Relaxed crystal structures

MoO2 (P21/c), relaxed in r2SCAN:
{"group": "P2_1/c", "cell": {"a": 5.568, "b": 4.873, "c": 5.638, "beta": 120.78}, "sites": [["Mo", "4e", 0.2297, 0.9921, 0.0167], ["O", "4e", 0.1123, 0.2178, 0.2351], ["O", "4e", 0.3902, 0.6971, 0.298]]}

MoO2F (P4/mmm), relaxed in r2SCAN:
{"group": "P4/mmm", "cell": {"a": 3.771, "c": 4.037}, "sites": [["Mo", "1a", 0, 0, 0], ["O", "2f", 0, 0.5, 0], ["F", "1b", 0, 0, 0.5]]}

MoO2F (Imma), relaxed in r2SCAN:
{"group": "Imma", "cell": {"a": 5.513, "b": 7.49, "c": 5.532}, "sites": [["Mo", "4e", 0, 0.25, 0.0301], ["O", "4a", 0, 0, 0], ["O", "4c", 0.25, 0.25, 0.25], ["F", "4d", 0.25, 0.25, 0.75]]}

Mo3O7F2 (C2), relaxed in r2SCAN:
{"group": "C2", "cell": {"a": 9.278, "b": 5.476, "c": 6.627, "beta": 91.69}, "sites": [["Mo", "2a", 0, 0.96, 0], ["Mo", "4c", 0.8265, 0.5164, 0.3473], ["F", "4c", 0.9166, 0.248, 0.166], ["O", "4c", 0.7529, 0.7596, 0.5], ["O", "4c", 0.0814, 0.748, 0.8321], ["O", "4c", 0.1664, 0.0029, 0.1643], ["O", "2b", 0, 0.4948, 0.5]]}

Mo3O7F2 (Ama2), relaxed in r2SCAN:
{"group": "Ama2", "cell": {"a": 7.499, "b": 16.407, "c": 5.481}, "sites": [["Mo", "4b", 0.25, 0.1706, 0.96], ["Mo", "4b", 0.25, 0.3448, 0.5163], ["Mo", "4b", 0.25, 0.9977, 0.5184], ["F", "4b", 0.25, 0.2518, 0.2492], ["F", "4b", 0.25, 0.0862, 0.2466], ["O", "4b", 0.25, 0.4188, 0.7557], ["O", "4b", 0.25, 0.9206, 0.7605], ["O", "4b", 0.25, 0.253, 0.7531], ["O", "4b", 0.25, 0.0868, 0.7433], ["O", "4a", 0, 0, 0.5028], ["O", "8c", 0.0003, 0.1657, -0.0028]]}

Mo4O9F3 (R3), relaxed in r2SCAN:
{"group": "R3", "cell": {"a": 10.811, "c": 6.608}, "sites": [["Mo", "3a", 0, 0, 0], ["Mo", "9b", 0.4905, 0.0053, -0.0113], ["O", "9b", 0.8315, 0.904, 0.1563], ["O", "9b", 0.1693, 0.0948, 0.8164], ["O", "9b", 0.3432, 0.9223, 0.1697], ["F", "9b", 0.9897, 0.7435, 0.4625]]}

Mo3O7F2 (Cmcm), relaxed in r2SCAN:
{"group": "Cmcm", "cell": {"a": 5.466, "b": 16.465, "c": 7.503}, "sites": [["Mo", "4c", 0, 0.1691, 0.25], ["Mo", "4c", 0, 0.8224, 0.25], ["Mo", "4c", 0, 0.5146, 0.25], ["O", "8g", 0.2517, 0.2499, 0.25], ["O", "8g", 0.2546, 0.0854, 0.25], ["F", "8g", 0.2503, 0.4183, 0.25], ["O", "4b", 0, 0.5, 0], ["O", "8f", 0, 0.1675, -0.0015]]}

Mo3O7F2 (Amm2), relaxed in r2SCAN:
{"group": "Amm2", "cell": {"a": 7.5, "b": 16.432, "c": 5.473}, "sites": [["Mo", "2a", 0, 0, 0.96], ["Mo", "4d", 0, 0.1734, 0.5194], ["F", "4d", 0, 0.0828, 0.2466], ["O", "4d", 0, 0.2486, 0.7564], ["O", "4d", 0, 0.0837, 0.7461], ["Mo", "2b", 0.5, 0, -0.0198], ["Mo", "4e", 0.5, 0.1539, 0.4828], ["O", "4e", 0.5, 0.083, 0.2389], ["O", "4e", 0.5, 0.0814, 0.733], ["F", "4e", 0.5, 0.2503, 0.7346], ["O", "4c", 0.2488, 0, -0.0106], ["O", "8f", 0.2507, 0.1664, 0.4945]]}

Mo3O7F2 (Amm2), relaxed in r2SCAN:
{"group": "Amm2", "cell": {"a": 14.997, "b": 16.429, "c": 5.475}, "sites": [["Mo", "2a", 0, 0, 0.04], ["Mo", "4d", 0, 0.1739, 0.4859], ["F", "4d", 0, 0.0834, 0.7485], ["O", "4d", 0, 0.2502, 0.2388], ["O", "4d", 0, 0.0824, 0.2485], ["Mo", "4c", 0.2499, 0, 0.9425], ["Mo", "8f", 0.2499, 0.1741, 0.4989], ["F", "8f", 0.2496, 0.0832, 0.2325], ["O", "8f", 0.2499, 0.2492, 0.7422], ["O", "8f", 0.2503, 0.0827, 0.7327], ["Mo", "2b", 0.5, 0, 0.9809], ["Mo", "4e", 0.5, 0.1539, 0.4814], ["O", "4e", 0.5, 0.0822, 0.2364], ["O", "4e", 0.5, 0.0816, 0.7317], ["F", "4e", 0.5, 0.2503, 0.7313], ["O", "4c", 0.124, 0, -0.0125], ["O", "8f", 0.1254, 0.1675, 0.4888], ["O", "4c", 0.3734, 0, 0.986], ["O", "8f", 0.3761, 0.1672, 0.4859]]}

Mo3O7F2 (Amm2), relaxed in PBEsol:
{"group": "Amm2", "cell": {"a": 7.499, "b": 16.396, "c": 5.46}, "sites": [["Mo", "2a", 0, 0, 0.962], ["Mo", "4d", 0, 0.1731, 0.5192], ["F", "4d", 0, 0.083, 0.2469], ["O", "4d", 0, 0.2487, 0.7575], ["O", "4d", 0, 0.0837, 0.746], ["Mo", "2b", 0.5, 0, 0.983], ["Mo", "4e", 0.5, 0.1544, 0.4849], ["O", "4e", 0.5, 0.0828, 0.2402], ["O", "4e", 0.5, 0.0815, 0.7349], ["F", "4e", 0.5, 0.2504, 0.736], ["O", "4c", 0.2486, 0, 0.99], ["O", "8f", 0.2508, 0.1664, 0.4955]]}
